Relaxed structures from a DFT study of interstitial H near the interface of Si3N4 on the polar faces of Al0.25Ga0.75N

They can include metastable forms and reference structures, such as a clean host or a free molecule. Learned potentials proposed many of the starting structures, and made any amorphous part.

A periodic cell (Al20Ga55H22N146Si50, charge -1), relaxed in r2SCAN:
293
Lattice="11.4786 0 0 -0.4415 11.4701 0 -0.3003 -0.2072 23.7841" pbc="T T T"
H 7.257 10.325 0.009
N 10.196 1.204 0.466
N 0.041 6.634 0.535
N 9.173 4.411 0.674
N 6.987 1.984 0.767
N 3.83 2.719 0.828
N 0.748 3.524 0.832
N 6.088 5.031 0.759
N 2.122 8.902 0.825
N 10.561 9.684 0.804
N 4.3 11.085 0.771
N 1.634 0.42 0.925
N 3.1 5.809 0.925
N 8.3 7.375 0.907
N 5.24 8.046 0.893
N 7.464 10.428 0.992
Ga 8.738 2.5 1.236
Al 0.404 1.68 1.346
Ga 10.138 7.862 1.321
Al 9.247 10.97 1.299
Ga 6.533 0.284 1.416
Ga 3.354 0.898 1.432
Ga 5.686 3.192 1.389
Ga 2.578 4.103 1.449
Ga 10.95 4.874 1.393
Ga 7.833 5.576 1.437
Al 4.76 6.273 1.437
Ga 1.792 7.052 1.366
Al 0.837 10.193 1.399
Ga 6.983 8.637 1.53
Ga 3.898 9.335 1.483
N 8.787 2.514 3.239
N 9.225 10.938 3.213
N 0.358 1.755 3.258
N 5.657 3.324 3.343
N 10.963 4.847 3.3
N 10.101 7.845 3.276
N 0.858 10.081 3.307
N 6.522 0.21 3.357
N 3.485 0.959 3.375
N 2.574 4.06 3.391
N 7.822 5.549 3.354
N 4.821 6.332 3.354
N 1.736 7.115 3.357
N 6.943 8.617 3.435
N 3.893 9.325 3.404
Ga 1.68 0.447 3.922
Ga 10.098 1.24 3.931
Ga 6.991 2.016 3.925
Ga 9.199 4.287 3.941
Al 3.042 5.83 3.919
Ga 10.545 9.652 3.921
Ga 3.899 2.758 3.986
Ga 0.804 3.518 3.959
Al 6.083 5.059 3.964
Ga -0.034 6.611 3.98
Ga 8.329 7.346 3.965
Al 5.21 8.081 4.001
Al 2.133 8.861 3.985
Ga 7.453 10.44 3.957
Ga 4.339 11.147 4.028
N 6.102 5.044 5.843
N 3.001 5.842 5.835
N 1.689 0.461 5.889
N 10.099 1.221 5.876
N 6.977 1.96 5.885
N 3.892 2.754 5.925
N 0.775 3.542 5.906
N 9.25 4.296 5.881
N -0.029 6.559 5.922
N 8.331 7.364 5.892
N 5.18 8.131 5.873
N 2.16 8.859 5.88
N 10.534 9.652 5.867
N 7.42 10.464 5.901
N 4.364 11.132 5.974
Al 6.542 0.216 6.527
Ga 8.757 2.488 6.493
Ga 5.667 3.265 6.537
Ga 2.564 4.054 6.529
Al 10.982 4.8 6.509
Ga 7.871 5.557 6.484
Ga 4.775 6.321 6.519
Al 1.728 7.098 6.476
Ga 10.111 7.872 6.522
Ga 6.966 8.651 6.484
Al 3.888 9.368 6.52
Ga 9.209 10.913 6.543
Ga 3.448 0.967 6.567
Ga 0.38 1.741 6.564
Ga 0.826 10.145 6.555
N 1.75 7.102 8.349
N 6.527 0.219 8.425
N 8.75 2.473 8.416
N 10.991 4.788 8.39
N 7.831 5.551 8.406
N 6.924 8.642 8.409
N 3.915 9.337 8.404
N 3.414 1.007 8.525
N 0.411 1.704 8.528
N 5.63 3.291 8.491
N 2.605 4.011 8.484
N 4.837 6.319 8.472
N 10.105 7.9 8.45
N 0.838 10.19 8.523
N 9.21 10.902 8.489
Ga 9.197 4.285 8.998
Ga -0.017 6.6 9
Ga 8.294 7.373 8.984
Al 5.217 8.099 9.028
Ga 10.081 1.227 9.114
Ga 6.98 1.998 9.092
Al 3.894 2.765 9.11
Al 6.125 5.04 9.065
Ga 3.027 5.82 9.096
Ga 2.151 8.855 9.117
Ga 7.418 10.408 9.082
Ga 4.303 11.139 9.067
Al 1.706 0.455 9.176
Ga 0.827 3.53 9.158
Ga 10.55 9.667 9.207
N 9.17 4.186 10.876
N 0.107 6.666 10.881
N 8.247 7.471 10.857
N 5.186 8.105 10.913
N 3.901 2.776 11.006
N 6.174 5.017 10.953
N 3.005 5.843 11.039
N 7.411 10.437 11.04
N 4.253 11.062 11.006
N 1.674 0.457 11.101
N 10.068 1.26 11.059
N 7.021 1.973 11.062
N 0.794 3.518 11.142
N 2.189 8.824 11.082
N 10.545 9.701 11.214
Ga 10.88 4.952 11.539
Ga 6.451 0.181 11.59
Al 8.777 2.538 11.583
Ga 5.68 3.256 11.621
Ga 7.985 5.653 11.585
Ga 4.822 6.273 11.552
Ga 10.07 7.772 11.603
Ga 6.949 8.63 11.564
Al 3.921 9.284 11.612
Ga 3.465 0.981 11.71
Al 0.34 1.727 11.658
Al 1.712 7.076 11.674
Ga 9.137 10.985 11.742
Ga 2.582 4.07 11.78
H 9.644 6.12 11.934
Ga 0.916 10.101 11.859
H 0.224 1.528 13.239
H 3.726 1.134 13.291
N 6.086 0.01 13.425
N 8.935 2.947 13.393
N 10.822 5.185 13.519
N 4.994 6.121 13.459
N 10.001 7.852 13.539
N 6.98 8.296 13.459
N 8.027 5.764 13.578
N 1.404 7.15 13.554
N 4.06 8.701 13.566
N 5.575 3.15 13.729
N 2.946 4.273 13.664
N 9.013 -0.005 13.809
N 1.576 9.831 13.82
H 6.547 3.407 13.941
H 0.011 4.531 13.938
Si 9.144 4.572 13.961
Si 8.399 7.415 14.022
Si 5.494 7.623 14.044
H 4.262 9.636 13.959
Si -0.212 6.845 14.125
Si 4.552 4.663 14.207
H 0.449 2.639 14.315
Si 2.384 8.344 14.315
Si 5.602 1.351 14.443
H 9.31 10.966 14.354
Si 6.951 11.184 14.485
Si 8.834 1.722 14.567
N 0.566 3.349 15.052
Si 2.177 3.894 15.128
Si 0.896 10.597 15.112
N 7.253 1.385 15.151
N 1.531 0.798 15.381
N 10.672 10.648 15.54
N 9.197 4.3 15.631
N 3.377 2.737 15.716
N 8.463 7.869 15.733
N 4.657 0.465 15.777
N 10.086 1.827 15.78
N 5.688 7.658 15.762
N 6.583 10.182 15.796
N 4.706 4.842 15.946
N -0.375 6.802 15.888
Si 10.616 3.446 16.044
N 2.807 8.048 16.015
Si -0.097 0.811 16.131
Si 3.026 1.176 16.145
H 9.045 5.104 16.226
N 1.948 5.252 16.256
Si 7.033 8.593 16.299
Si 4.544 3.351 16.839
Si 9.808 7.592 16.754
Si 4.371 7.933 16.75
N 1.284 10.025 16.761
Si 5.265 10.867 16.778
H 6.423 2.066 16.92
Si 0.499 5.754 17.011
Si 3.444 5.399 17.053
Si -0.366 10.204 17.158
N 4.245 9.579 17.397
N 11.074 4.211 17.483
Si 2.509 9.165 17.454
N 5.704 2.373 17.583
H 6.811 6.052 17.697
N 2.594 1.354 17.795
N 10.304 8.922 17.807
N -0.143 0.322 17.868
N 6.857 0.126 18.037
N 9.4 6.443 17.952
N 4.054 6.705 17.958
N 7.08 8.773 18.016
N 3.499 4.01 18.06
H 2.022 0.625 18.192
H 8.761 2.14 18.472
N 0.609 6.745 18.456
Si 7.929 5.999 18.651
Si 7.372 10.364 18.738
Si 2.668 2.739 18.79
Si 10.06 3.891 18.912
Si 5.923 1.283 19.007
N 9.636 2.209 18.987
N 8.352 4.434 19.2
Si 10.568 6.516 19.232
N 2.107 8.851 19.198
Si 10.36 0.689 19.275
N 8.977 10.675 19.37
Si 10.113 9.301 19.503
Si 6.5 8.131 19.575
Si 4.273 6.283 19.676
N 4.979 -0.053 19.812
N 1.292 3.032 19.82
Si 1.607 7.271 19.801
N 10.923 4.982 19.944
N 3.799 2.314 19.988
N 5.425 4.91 20.022
N 2.566 5.863 20.139
N 7.498 6.868 20.107
N 4.893 7.929 20.132
N 6.394 2.483 20.233
N 9.904 7.776 20.181
N 6.638 9.76 20.178
Si 7.107 4.051 20.293
N 2.14 0.323 20.367
Si 1.717 10.067 20.438
Si 1.122 4.658 20.469
N -0.028 9.892 20.466
Si 3.772 0.751 20.648
Si 4.89 3.378 20.61
Si 4.781 9.744 20.657
Si 1.125 1.602 20.905
N 10.986 0.942 20.998
H -0.386 10.71 20.977
Si 8.694 7.38 21.325
N 0.709 7.374 21.425
H 0.169 8.239 21.384
N 3.138 9.882 21.533
Si 7.26 10.101 21.773
N 8.365 0.29 22.013
N 7.346 4.327 22.033
N 0.774 4.833 22.184
N 9.545 6.035 22.219
N 8.206 8.754 22.178
N 4.071 0.949 22.328
N 4.505 3.655 22.267
N 5.53 10.156 22.263
H 7.563 0.833 22.356
Si 9.806 1.262 22.37
N 1.666 2.302 22.392
N 10.106 3.042 22.374
H 5.472 6.148 22.39
Si -0.163 6.246 22.502
Si 8.956 4.41 22.686
Si 5.763 4.757 22.792
Si 4.047 10.835 22.808
Si 3.42 2.419 22.893
Si 0.368 3.354 22.894
H 1.897 8.672 23.588
H 10.207 9.452 23.564
H 7.943 7.327 23.681
H 4.969 7.898 23.657

A periodic cell (Al20Ga55H22N146Si50, net moment 1 μB), relaxed in r2SCAN:
293
Lattice="11.4786 0 0 -0.4415 11.4701 0 -0.3003 -0.2072 23.7841" pbc="T T T"
H 7.257 10.303 0.014
N 10.198 1.195 0.462
N 0.043 6.63 0.532
N 9.171 4.407 0.674
N 6.986 1.977 0.77
N 3.829 2.713 0.83
N 0.748 3.519 0.832
N 6.088 5.024 0.764
N 2.124 8.895 0.829
N 10.56 9.676 0.807
N 4.3 11.078 0.773
N 1.636 0.411 0.928
N 3.102 5.802 0.935
N 8.299 7.367 0.912
N 5.241 8.038 0.903
N 7.463 10.417 0.996
Ga 8.738 2.493 1.237
Al 0.404 1.672 1.341
Ga 10.137 7.853 1.323
Al 9.246 10.962 1.3
Ga 6.535 0.276 1.418
Ga 3.355 0.891 1.432
Ga 5.687 3.184 1.393
Ga 10.948 4.87 1.396
Ga 7.834 5.568 1.444
Al 4.761 6.266 1.447
Ga 1.792 7.045 1.367
Al 0.837 10.183 1.4
Ga 2.577 4.096 1.451
Ga 6.983 8.627 1.54
Ga 3.899 9.327 1.488
N 8.786 2.508 3.245
N 9.224 10.927 3.218
N 0.358 1.745 3.255
N 10.963 4.838 3.307
N 10.098 7.834 3.283
N 0.859 10.067 3.312
N 6.524 0.199 3.364
N 3.489 0.949 3.376
N 5.659 3.316 3.351
N 2.576 4.051 3.398
N 7.821 5.54 3.366
N 4.822 6.322 3.369
N 1.736 7.106 3.363
N 6.944 8.605 3.447
N 3.895 9.313 3.413
Ga 1.681 0.436 3.909
Ga 10.097 1.231 3.922
Ga 6.993 2.006 3.922
Ga 0.804 3.506 3.95
Ga 9.2 4.278 3.945
Al 3.04 5.823 3.919
Ga 10.543 9.639 3.921
Ga 3.902 2.746 3.981
Al 6.085 5.05 3.971
Ga -0.035 6.605 3.978
Ga 8.329 7.335 3.972
Al 5.213 8.072 4.01
Al 2.135 8.849 3.986
Ga 7.454 10.427 3.962
Ga 4.341 11.136 4.025
N 2.997 5.836 5.848
N 1.694 0.447 5.883
N 10.101 1.208 5.875
N 6.979 1.946 5.895
N 3.898 2.74 5.926
N 0.781 3.527 5.905
N 9.255 4.287 5.903
N 6.105 5.034 5.861
N -0.031 6.552 5.931
N 8.328 7.346 5.913
N 5.188 8.121 5.894
N 2.163 8.843 5.89
N 10.533 9.632 5.877
N 7.418 10.444 5.92
N 4.365 11.118 5.979
Al 6.542 0.202 6.521
Ga 0.385 1.723 6.543
Ga 8.76 2.47 6.479
Ga 5.669 3.25 6.531
Ga 2.571 4.038 6.508
Al 10.999 4.793 6.489
Ga 7.873 5.545 6.494
Ga 4.772 6.313 6.514
Al 1.717 7.09 6.479
Ga 10.104 7.856 6.531
Ga 6.975 8.632 6.505
Al 3.888 9.358 6.516
Ga 0.827 10.134 6.54
Ga 9.211 10.901 6.53
Ga 3.45 0.953 6.554
N 6.529 0.208 8.429
N 8.759 2.459 8.425
N 11.026 4.777 8.384
N 1.718 7.091 8.374
N 3.915 9.324 8.412
N 3.419 0.993 8.524
N 0.419 1.685 8.522
N 5.632 3.281 8.502
N 2.619 3.994 8.476
N 7.839 5.515 8.451
N 4.827 6.309 8.486
N 10.082 7.881 8.485
N 6.942 8.608 8.461
N 0.84 10.179 8.518
N 9.212 10.895 8.486
Ga 9.245 4.254 8.909
Ga -0.045 6.589 9.013
Ga 8.296 7.324 9.035
Al 5.212 8.089 9.023
Ga 10.094 1.209 9.098
Ga 6.981 1.988 9.076
Al 3.899 2.744 9.096
Ga 0.856 3.494 9.113
Al 6.11 5.027 9.053
Ga 3.007 5.804 9.064
Ga 2.145 8.851 9.105
Ga 7.427 10.405 9.065
Ga 4.305 11.128 9.059
Al 1.716 0.439 9.162
Ga 10.553 9.667 9.182
N 9.361 4.19 10.856
N -0.041 6.633 10.947
N 5.19 8.098 10.921
N 3.902 2.752 11.001
N 6.051 5.013 10.965
H 8.793 5.022 10.976
N 2.897 5.831 11.023
N 8.278 7.356 10.967
N 7.427 10.45 11.038
N 4.258 11.053 11.009
N 1.684 0.44 11.095
N 10.073 1.284 11.051
N 7.037 1.994 11.058
N 0.853 3.464 11.128
N 2.171 8.803 11.081
N 10.546 9.725 11.205
Ga 11.066 4.848 11.536
Ga 4.654 6.307 11.537
Ga 6.453 0.185 11.591
Al 8.782 2.533 11.583
Ga 5.654 3.212 11.639
Ga 10.068 7.882 11.606
Ga 6.956 8.682 11.55
Al 3.907 9.283 11.607
Ga 3.466 0.96 11.711
Al 0.356 1.688 11.652
Al 1.636 7.085 11.672
Ga 2.613 4.035 11.781
Ga 9.146 11.013 11.763
Ga 7.353 5.959 11.931
Ga 0.923 10.108 11.87
H 0.226 1.534 13.234
H 3.739 1.141 13.295
N 6.09 0.024 13.426
N 8.917 2.962 13.377
N 10.783 5.204 13.447
N 5.051 6.116 13.423
N 6.981 8.256 13.431
N 9.996 7.824 13.505
N 8.065 5.799 13.628
N 1.389 7.152 13.55
N 4.053 8.696 13.563
N 5.572 3.157 13.722
N 2.961 4.305 13.653
N 9.005 0.026 13.831
N 1.577 9.832 13.825
H 6.548 3.386 13.943
H -0.037 4.535 13.891
Si 9.153 4.565 13.945
H 4.249 9.63 13.96
Si -0.212 6.846 14.126
Si 8.42 7.472 14.064
Si 5.48 7.638 14.052
Si 4.562 4.664 14.207
H 0.451 2.658 14.29
Si 2.374 8.348 14.327
Si 5.573 1.351 14.45
H 9.309 10.999 14.371
Si 6.945 11.219 14.504
Si 8.823 1.742 14.579
N 0.556 3.405 14.991
Si 2.178 3.915 15.115
Si 0.895 10.609 15.113
N 7.238 1.415 15.154
N 1.516 0.814 15.372
N 10.669 10.647 15.539
N 9.218 4.317 15.608
N 3.37 2.746 15.697
N 8.475 7.919 15.741
N 4.641 0.465 15.775
N 10.097 1.848 15.764
N 5.691 7.666 15.758
N 6.569 10.191 15.787
N 4.708 4.85 15.935
N -0.388 6.8 15.874
Si 10.632 3.46 16.035
N 2.805 8.048 16.011
Si -0.108 0.809 16.135
Si 3.011 1.187 16.142
H 9.047 5.109 16.215
N 1.95 5.266 16.242
Si 7.026 8.615 16.315
Si 4.539 3.354 16.832
Si 9.815 7.605 16.771
Si 4.368 7.935 16.756
N 1.288 10.036 16.756
Si 5.254 10.875 16.787
H 6.423 2.075 16.923
Si 0.501 5.758 17.012
Si 3.443 5.405 17.052
Si -0.362 10.21 17.163
N 4.24 9.579 17.391
N 11.083 4.215 17.473
Si 2.505 9.171 17.462
N 5.694 2.376 17.577
H 6.816 6.056 17.689
N 2.582 1.368 17.785
N 10.313 8.927 17.811
N -0.149 0.328 17.861
N 9.399 6.443 17.945
N 6.847 0.13 18.033
N 3.492 4.013 18.045
N 4.058 6.707 17.954
N 7.075 8.78 18.019
H 2.029 0.631 18.196
N 0.607 6.753 18.444
H 8.732 2.151 18.519
Si 7.927 6.001 18.652
Si 7.366 10.374 18.746
Si 2.67 2.744 18.791
Si 10.061 3.893 18.91
Si 5.907 1.289 19.011
N 9.64 2.215 18.973
N 8.354 4.436 19.194
Si 10.569 6.519 19.233
N 2.102 8.854 19.194
Si 10.358 0.695 19.279
N 8.976 10.681 19.362
Si 10.109 9.307 19.513
Si 6.499 8.134 19.584
Si 4.275 6.283 19.68
N 4.974 -0.058 19.807
N 1.299 3.036 19.82
Si 1.605 7.273 19.8
N 10.93 4.983 19.933
N 3.819 2.307 19.967
N 5.424 4.909 20.014
N 2.566 5.864 20.128
N 7.497 6.869 20.103
N 4.891 7.93 20.129
N 6.401 2.485 20.229
N 9.899 7.777 20.176
N 6.636 9.763 20.18
Si 7.11 4.053 20.295
N 2.14 0.326 20.357
Si 1.715 10.071 20.44
Si 1.126 4.658 20.473
N -0.03 9.896 20.467
Si 3.771 0.748 20.648
Si 4.894 3.377 20.611
Si 4.778 9.745 20.662
Si 1.124 1.602 20.905
N 10.986 0.943 20.989
H -0.387 10.714 20.979
Si 8.694 7.379 21.329
N 0.706 7.37 21.412
H 0.168 8.237 21.378
N 3.134 9.884 21.53
Si 7.258 10.105 21.778
N 8.362 0.292 22.008
N 7.345 4.328 22.031
N 0.774 4.831 22.182
N 9.545 6.033 22.213
N 8.205 8.756 22.174
N 4.069 0.948 22.325
N 4.503 3.653 22.264
N 5.526 10.155 22.262
H 7.561 0.837 22.351
Si 9.807 1.258 22.376
N 1.666 2.3 22.389
N 10.106 3.04 22.371
H 5.469 6.143 22.391
Si -0.163 6.245 22.503
Si 8.955 4.407 22.688
Si 5.762 4.754 22.798
Si 4.044 10.834 22.812
Si 3.419 2.417 22.896
Si 0.367 3.351 22.895
H 1.901 8.667 23.592
H 10.209 9.446 23.567
H 7.937 7.314 23.686
H 4.97 7.887 23.666

A periodic cell (Al20Ga55H22N146Si50, net moment 1 μB), relaxed in r2SCAN:
293
Lattice="11.4786 0 0 -0.4415 11.4701 0 -0.3003 -0.2072 23.7841" pbc="T T T"
H 7.269 10.322 0.013
N 10.199 1.198 0.469
N 0.043 6.629 0.535
N 9.176 4.405 0.676
N 6.991 1.979 0.773
N 3.833 2.712 0.83
N 0.751 3.519 0.834
N 6.091 5.025 0.762
N 2.126 8.897 0.831
N 10.564 9.679 0.811
N 4.305 11.078 0.773
N 1.637 0.415 0.938
N 3.102 5.803 0.938
N 8.305 7.369 0.911
N 5.244 8.041 0.9
N 7.469 10.422 0.998
Ga 8.742 2.495 1.236
Al 0.406 1.676 1.349
Ga 10.141 7.856 1.323
Al 9.251 10.966 1.304
Ga 6.537 0.278 1.418
Ga 3.36 0.892 1.433
Ga 5.69 3.186 1.391
Ga 2.58 4.095 1.45
Ga 10.953 4.87 1.393
Ga 7.837 5.57 1.438
Al 4.764 6.267 1.441
Ga 1.792 7.048 1.366
Al 0.841 10.186 1.405
Ga 6.987 8.631 1.532
Ga 3.902 9.329 1.487
N 8.791 2.511 3.244
N 9.23 10.935 3.222
N 0.36 1.752 3.264
N 5.663 3.318 3.348
N 10.967 4.843 3.304
N 10.105 7.84 3.282
N 0.863 10.074 3.316
N 6.527 0.206 3.364
N 3.492 0.952 3.379
N 2.577 4.053 3.396
N 7.827 5.544 3.36
N 4.825 6.327 3.362
N 1.736 7.111 3.362
N 6.949 8.612 3.44
N 3.897 9.319 3.412
Ga 1.685 0.442 3.915
Ga 10.099 1.239 3.935
Ga 6.998 2.012 3.926
Ga 9.205 4.282 3.94
Al 3.041 5.826 3.913
Ga 10.549 9.647 3.922
Ga 3.905 2.752 3.982
Ga 0.806 3.515 3.959
Al 6.088 5.054 3.963
Ga -0.032 6.607 3.984
Ga 8.334 7.341 3.965
Al 5.217 8.077 4.003
Al 2.138 8.854 3.99
Ga 7.457 10.434 3.958
Ga 4.345 11.141 4.028
N 6.108 5.041 5.846
N 2.993 5.839 5.837
N 1.696 0.457 5.887
N 10.099 1.224 5.887
N 6.989 1.957 5.897
N 3.898 2.748 5.925
N 0.777 3.54 5.914
N 9.258 4.293 5.888
N -0.031 6.555 5.935
N 8.338 7.358 5.9
N 5.193 8.128 5.881
N 2.166 8.849 5.892
N 10.538 9.648 5.875
N 7.425 10.458 5.909
N 4.371 11.126 5.98
Al 6.549 0.212 6.526
Ga 8.764 2.495 6.507
Ga 5.672 3.26 6.533
Ga 2.571 4.047 6.518
Al 10.985 4.798 6.516
Ga 7.879 5.552 6.476
Ga 4.77 6.316 6.495
Al 1.721 7.093 6.486
Ga 10.113 7.87 6.526
Ga 6.979 8.645 6.487
Al 3.897 9.361 6.521
Ga 0.834 10.142 6.545
Ga 9.213 10.913 6.536
Ga 3.456 0.961 6.559
Ga 0.387 1.734 6.553
N 6.537 0.218 8.431
N 8.761 2.494 8.45
N 10.998 4.785 8.413
N 7.849 5.532 8.404
N 4.796 6.304 8.446
N 1.722 7.094 8.377
N 6.952 8.645 8.425
N 3.929 9.321 8.412
N 3.426 0.999 8.522
N 0.42 1.695 8.525
N 5.635 3.291 8.491
N 2.61 3.999 8.48
N 10.106 7.907 8.469
N 0.85 10.187 8.519
N 9.217 10.912 8.489
Ga 9.209 4.301 9.023
Ga -0.041 6.6 9.024
Ga 8.311 7.355 9.009
Al 5.233 8.075 9.028
Ga 10.091 1.231 9.106
Ga 6.981 2.001 9.089
Al 3.903 2.755 9.1
Ga 0.844 3.511 9.13
Al 6.113 5.049 9.05
Ga 3.009 5.807 9.085
Ga 2.159 8.853 9.11
Ga 7.431 10.414 9.078
Ga 4.312 11.129 9.062
Al 1.721 0.45 9.165
Ga 10.562 9.689 9.185
H 6.52 6.793 9.835
N 9.195 4.31 10.948
N -0.013 6.639 10.948
N 8.361 7.384 10.932
N 5.197 8.098 10.933
N 3.9 2.76 11.001
N 6.124 4.98 10.962
N 2.964 5.837 11.035
N 7.432 10.409 11.042
N 4.261 11.051 11.004
N 1.686 0.451 11.091
N 10.069 1.293 11.052
N 7.041 1.974 11.062
N 0.818 3.492 11.131
N 2.177 8.805 11.08
N 10.56 9.755 11.207
Ga 10.968 4.864 11.525
Ga 6.465 0.163 11.588
Al 8.786 2.576 11.577
Ga 5.666 3.21 11.639
Ga 7.865 5.615 11.588
Ga 4.777 6.267 11.567
Ga 10.112 7.902 11.607
Ga 6.987 8.599 11.569
Al 3.917 9.278 11.616
Ga 3.473 0.966 11.71
Al 0.352 1.703 11.652
Al 1.671 7.068 11.676
Ga 2.604 4.053 11.782
Ga 9.132 11.024 11.754
Ga 0.942 10.117 11.867
H 0.229 1.503 13.23
H 3.715 1.119 13.288
N 6.094 0.005 13.421
N 8.942 2.942 13.385
N 10.794 5.198 13.452
N 8.076 5.768 13.502
N 5.005 6.108 13.46
N 1.396 7.146 13.549
N 9.996 7.816 13.5
N 6.98 8.28 13.454
N 4.056 8.694 13.563
N 5.575 3.134 13.732
N 2.953 4.271 13.657
N 9.023 -0.008 13.801
N 1.573 9.827 13.815
H 6.548 3.385 13.944
H -0.016 4.53 13.869
Si 9.148 4.562 13.936
Si 8.398 7.413 14.008
Si 5.488 7.618 14.046
H 4.259 9.626 13.961
Si -0.211 6.837 14.118
Si 4.555 4.651 14.214
H 0.444 2.646 14.294
Si 2.382 8.34 14.319
H 9.322 10.967 14.352
Si 5.607 1.338 14.451
Si 6.958 11.178 14.484
Si 8.839 1.717 14.564
N 0.551 3.385 15.002
N 7.262 1.379 15.146
Si 2.173 3.894 15.119
Si 0.894 10.6 15.109
N 1.524 0.802 15.376
N 10.668 10.644 15.532
N 9.202 4.316 15.604
N 3.369 2.735 15.708
N 8.465 7.854 15.715
N 4.658 0.46 15.77
N 10.095 1.832 15.768
N 5.688 7.652 15.757
N 6.588 10.173 15.789
N 4.71 4.832 15.946
N -0.382 6.787 15.87
Si 10.617 3.453 16.027
N 2.805 8.042 16.009
Si -0.102 0.804 16.136
Si 3.022 1.174 16.142
H 9.043 5.11 16.21
N 1.95 5.249 16.245
Si 7.036 8.585 16.297
Si 4.37 7.925 16.75
Si 4.539 3.341 16.84
Si 9.806 7.581 16.75
N 1.283 10.019 16.75
Si 5.268 10.86 16.779
H 6.427 2.065 16.926
Si 0.501 5.747 17.006
Si 3.443 5.391 17.053
Si -0.368 10.195 17.152
N 4.243 9.572 17.387
N 11.075 4.204 17.468
Si 2.507 9.161 17.453
N 5.698 2.364 17.581
H 6.811 6.041 17.691
N 2.594 1.347 17.791
N 10.3 8.912 17.795
N -0.147 0.312 17.862
N 9.399 6.429 17.942
N 6.854 0.117 18.032
N 4.054 6.698 17.953
N 7.084 8.763 18.009
N 3.492 4.001 18.055
H 2.035 0.611 18.195
N 0.607 6.742 18.443
H 8.748 2.133 18.498
Si 7.928 5.987 18.648
Si 7.372 10.356 18.736
Si 2.669 2.729 18.792
Si 10.062 3.881 18.907
Si 5.918 1.274 19.009
N 9.642 2.201 18.979
N 8.354 4.423 19.195
Si 10.568 6.507 19.226
N 2.107 8.845 19.19
Si 10.361 0.68 19.277
N 8.978 10.666 19.362
Si 10.111 9.291 19.498
Si 6.501 8.121 19.573
Si 4.274 6.274 19.675
N 4.978 -0.065 19.81
N 1.293 3.023 19.821
Si 1.606 7.263 19.795
N 10.928 4.973 19.933
N 3.807 2.302 19.982
N 5.425 4.9 20.017
N 2.565 5.855 20.13
N 7.499 6.858 20.101
N 4.893 7.92 20.126
N 6.398 2.474 20.231
N 9.902 7.766 20.172
N 6.639 9.75 20.174
Si 7.11 4.042 20.293
N 2.141 0.315 20.364
Si 1.717 10.06 20.435
Si 1.124 4.649 20.468
N -0.028 9.884 20.454
Si 3.773 0.74 20.65
Si 4.893 3.369 20.61
Si 4.782 9.734 20.657
Si 1.126 1.592 20.907
N 10.986 0.932 20.997
H -0.388 10.698 20.969
Si 8.696 7.37 21.322
N 0.707 7.365 21.416
H 0.166 8.23 21.374
N 3.138 9.874 21.53
Si 7.261 10.091 21.771
N 8.367 0.28 22.012
N 7.348 4.319 22.032
N 0.775 4.826 22.182
N 9.548 6.026 22.215
N 8.208 8.744 22.175
H 7.563 0.825 22.348
N 4.072 0.94 22.329
N 4.507 3.646 22.267
N 5.531 10.145 22.261
Si 9.806 1.254 22.371
N 1.667 2.293 22.393
N 10.108 3.033 22.374
H 5.473 6.14 22.39
Si -0.161 6.239 22.499
Si 8.958 4.402 22.685
Si 5.765 4.75 22.793
Si 4.05 10.826 22.808
Si 3.422 2.411 22.894
Si 0.37 3.347 22.895
H 1.901 8.67 23.593
H 10.212 9.449 23.571
H 7.947 7.321 23.684
H 4.972 7.893 23.663
